Relaxed structures: P21/c Co2Al9(001) on P42/mnm TiO2(110)

1 cell of Co2Al9(001) on 2 of TiO2(110), with [100] along [001]; the film is strained by +4.4% and −3.5% in the plane and +0.1% along its normal. The learned potential PET-MAD placed the film on the substrate, for up to three pairs of terminations. DFT then relaxed up to 6 Å on each side of the interface, with the rest of the substrate held and the rest of the film rigid, and the same atoms of each slab alone.

The interface (27 Al, 6 Co, 48 O and 24 Ti atoms), relaxed in r2SCAN+rVV10:
105
Lattice="5.9148 0 0 0 6.4877 0 0 0 44.8" pbc="T T F"
O 0.01 6.484 6.82
O 2.968 6.484 6.82
Ti 1.497 0.003 7.881
Ti 4.454 0.003 7.881
O 1.484 2.026 7.947
O 4.441 2.026 7.947
O 1.485 4.46 7.953
O 4.442 4.46 7.953
Ti 0.004 3.245 8.275
Ti 2.961 3.245 8.275
O 0 0.003 9.358
O 2.958 0.003 9.358
O 0 3.242 10.072
O 2.957 3.242 10.072
Ti 0.012 6.487 11.21
Ti 2.969 6.487 11.21
O 1.478 1.298 11.319
O 4.436 1.298 11.319
O 1.478 5.187 11.319
O 4.435 5.187 11.319
Ti 1.478 3.243 11.431
Ti 4.436 3.243 11.431
O 0 3.244 12.606
O 2.957 3.244 12.606
O 0 0 13.31
O 2.957 0 13.31
Ti 1.479 0 14.58
Ti 4.436 0 14.58
O 1.479 1.974 14.58
O 4.436 1.974 14.58
Ti 0 3.244 14.58
Ti 2.957 3.244 14.58
O 1.479 4.514 14.58
O 4.436 4.514 14.58
O 0 0 15.85
O 2.957 0 15.85
O 0 3.244 16.554
O 2.957 3.244 16.554
Ti 0 0 17.824
Ti 2.957 0 17.824
O 1.479 1.27 17.824
O 4.436 1.27 17.824
Ti 1.479 3.244 17.824
Ti 4.436 3.244 17.824
O 1.479 5.218 17.824
O 4.436 5.218 17.824
O 0 3.244 19.094
O 2.957 3.244 19.094
O 0 0 19.798
O 2.957 0 19.798
Ti 2.966 3.246 21.005
Ti 5.914 3.244 21.005
O 4.438 4.518 21.025
Ti 1.481 6.485 21.039
Ti 4.441 6.473 21.041
O 1.481 1.968 21.122
O 4.435 1.963 21.101
O 1.478 4.512 21.083
O 2.967 6.431 22.382
O 5.907 6.439 22.385
O 5.841 3.346 23.059
O 3.036 3.361 23.061
O 1.489 1.368 24.079
Ti 1.484 3.184 24.154
Ti 5.907 0.018 24.278
Ti 4.441 3.288 24.3
Ti 2.971 6.475 24.269
O 4.451 5.202 24.6
O 4.423 1.288 24.662
O 1.478 5.29 24.678
O 2.839 3.145 25.668
O 0.128 3.159 25.659
Co 1.489 6.189 26.502
Al 0.048 1.609 26.803
Al 3.05 1.553 26.758
Al 5.829 4.451 27.046
Al 3.001 4.383 27.098
Co 4.478 2.836 28.216
Al 1.571 6.047 28.929
Al 5.105 0.825 29.394
Al 2.813 2.064 29.53
Al 0.454 3.309 29.54
Al 3.998 4.595 29.805
Co 1.074 1.325 30.866
Al 3.093 0.084 31.306
Al 0.192 5.584 31.352
Al 4.884 2.318 31.679
Al 2.018 3.423 31.769
Co 4.073 4.544 32.27
Al 1.176 1.334 33.301
Al 4.683 0.113 33.605
Al 2.357 5.332 33.647
Al 0.042 4.081 33.682
Al 3.549 2.853 34.085
Co 0.64 6.119 35.021
Al 2.67 0.771 35.588
Al 5.7 1.863 35.655
Al 1.58 3.989 35.91
Al 4.51 5.108 35.855
Co 3.643 2.872 36.576
Al 0.754 6.128 37.45
Al 4.223 0.802 37.774
Al 1.774 2.135 37.888
Al 5.513 3.517 37.927
Al 3.062 4.771 38.093

The strained slab of P21/c Co2Al9(001) alone (27 Al and 6 Co atoms), relaxed in r2SCAN+rVV10:
33
Lattice="5.9148 0 0 0 6.4877 0 0 0 25.6" pbc="T T F"
Al 0.089 1.504 7.216
Co 1.475 6.189 7.153
Al 3.107 1.266 7.278
Al 2.868 4.404 7.549
Al 5.739 4.681 7.581
Co 4.467 2.852 8.359
Al 1.619 6.094 9.42
Al 5.119 0.797 9.72
Al 2.881 2.14 9.914
Al 0.408 3.252 9.89
Al 4.038 4.631 10.117
Co 1.098 1.318 11.206
Al 3.14 0.127 11.683
Al 0.204 5.567 11.72
Al 4.923 2.281 12.068
Al 2.011 3.436 12.105
Co 4.081 4.534 12.602
Al 1.185 1.324 13.634
Al 4.691 0.103 13.937
Al 0.051 4.072 14.015
Al 2.366 5.322 13.979
Al 3.558 2.843 14.417
Co 0.649 6.109 15.353
Al 2.678 0.762 15.92
Al 5.709 1.853 15.987
Al 1.588 3.979 16.242
Al 4.518 5.098 16.188
Co 3.652 2.862 16.908
Al 0.763 6.118 17.783
Al 4.231 0.793 18.106
Al 1.783 2.126 18.22
Al 5.521 3.507 18.259
Al 3.071 4.761 18.425

The interface (27 Al, 6 Co, 48 O and 24 Ti atoms), relaxed in r2SCAN+rVV10:
105
Lattice="5.9148 0 0 0 6.4877 0 0 0 44.8" pbc="T T F"
O 0.01 6.484 6.861
O 2.968 6.484 6.861
Ti 1.497 0.003 7.922
Ti 4.454 0.003 7.922
O 1.484 2.026 7.988
O 4.441 2.026 7.988
O 1.485 4.46 7.994
O 4.442 4.46 7.994
Ti 0.004 3.245 8.316
Ti 2.961 3.245 8.316
O 0 0.003 9.399
O 2.958 0.003 9.399
O 0 3.242 10.113
O 2.957 3.242 10.113
Ti 0.012 6.487 11.251
Ti 2.969 6.487 11.251
O 1.478 1.298 11.36
O 4.436 1.298 11.36
O 1.478 5.187 11.36
O 4.435 5.187 11.36
Ti 1.478 3.243 11.471
Ti 4.436 3.243 11.471
O 0 3.244 12.647
O 2.957 3.244 12.647
O 0 0 13.351
O 2.957 0 13.351
Ti 1.479 0 14.621
Ti 4.436 0 14.621
O 1.479 1.974 14.621
O 4.436 1.974 14.621
Ti 0 3.244 14.621
Ti 2.957 3.244 14.621
O 1.479 4.514 14.621
O 4.436 4.514 14.621
O 0 0 15.891
O 2.957 0 15.891
O 0 3.244 16.595
O 2.957 3.244 16.595
Ti 0 0 17.865
Ti 2.957 0 17.865
O 1.479 1.27 17.865
O 4.436 1.27 17.865
Ti 1.479 3.244 17.865
Ti 4.436 3.244 17.865
O 1.479 5.218 17.865
O 4.436 5.218 17.865
O 0 3.244 19.135
O 2.957 3.244 19.135
O 0 0 19.839
O 2.957 0 19.839
Ti 1.47 0.006 21.052
Ti 4.449 0.011 21.063
O 1.479 1.964 21.077
O 4.435 1.972 21.143
Ti 0.013 3.238 21.071
Ti 2.946 3.239 21.073
O 1.477 4.53 21.142
O 4.436 4.524 21.23
O 0.012 0.058 22.435
O 2.945 0.051 22.404
O 2.853 3.14 23.148
O 0.102 3.14 23.151
Ti 4.428 3.368 24.1
Ti 2.93 6.461 24.192
Ti 0.09 6.466 24.288
O 4.458 5.211 24.414
O 4.381 1.278 24.648
Ti 1.45 3.224 24.559
O 1.545 5.139 24.673
O 1.567 1.235 24.978
O 5.692 3.07 25.793
O 3.194 3.299 25.751
Al 4.248 1.883 26.393
Al 1.452 0.849 26.831
Al 2.782 4.571 27.037
Al 5.257 5.979 27.159
Al 0.363 3.588 27.475
Co 3.289 0.264 28.118
Al 5.331 1.4 28.915
Al 2.44 2.477 28.853
Al 4.229 4.549 29.222
Al 1.236 5.716 29.166
Co 0.352 3.453 29.86
Al 3.371 0.21 30.694
Al 0.979 1.416 31.119
Al 4.569 2.647 31.211
Al 2.239 3.914 31.213
Al 5.731 5.157 31.521
Co 2.842 1.877 32.557
Al 4.902 0.737 33.068
Al 2.008 6.119 33.084
Al 0.795 2.875 33.426
Al 3.803 3.954 33.459
Co 5.862 5.12 33.948
Al 2.917 1.932 34.998
Al 0.595 0.579 35.259
Al 4.098 5.935 35.274
Al 1.856 4.59 35.385
Al 5.317 3.42 35.72
Co 2.464 0.17 36.772
Al 4.118 1.685 37.536
Al 1.213 2.045 37.505
Al 3.736 4.981 37.831
Al 0.793 5.378 37.806
Co 5.445 3.505 37.989

The strained slab of P21/c Co2Al9(001) alone (27 Al and 6 Co atoms), relaxed in r2SCAN+rVV10:
33
Lattice="5.9148 0 0 0 6.4877 0 0 0 25.6" pbc="T T F"
Al 3.83 2.112 7.147
Al 1.358 0.856 7.298
Al 5.134 5.97 7.33
Al 2.677 4.547 7.504
Al 0.236 3.446 7.79
Co 3.247 0.177 8.623
Al 5.309 1.314 9.331
Al 2.41 2.425 9.412
Al 1.191 5.679 9.577
Al 4.236 4.57 9.65
Co 0.348 3.44 10.238
Al 3.337 0.177 11.153
Al 0.939 1.404 11.57
Al 4.537 2.649 11.597
Al 2.217 3.924 11.661
Al 5.724 5.148 11.946
Co 2.83 1.871 12.99
Al 4.889 0.732 13.5
Al 1.996 6.113 13.516
Al 0.783 2.87 13.858
Al 3.791 3.948 13.891
Co 5.849 5.114 14.381
Al 2.904 1.927 15.43
Al 0.582 0.574 15.691
Al 4.086 5.929 15.706
Al 1.844 4.584 15.817
Al 5.305 3.414 16.152
Co 2.451 0.164 17.204
Al 1.2 2.04 17.937
Al 4.105 1.68 17.968
Al 0.78 5.372 18.238
Al 3.723 4.975 18.263
Co 5.433 3.499 18.422
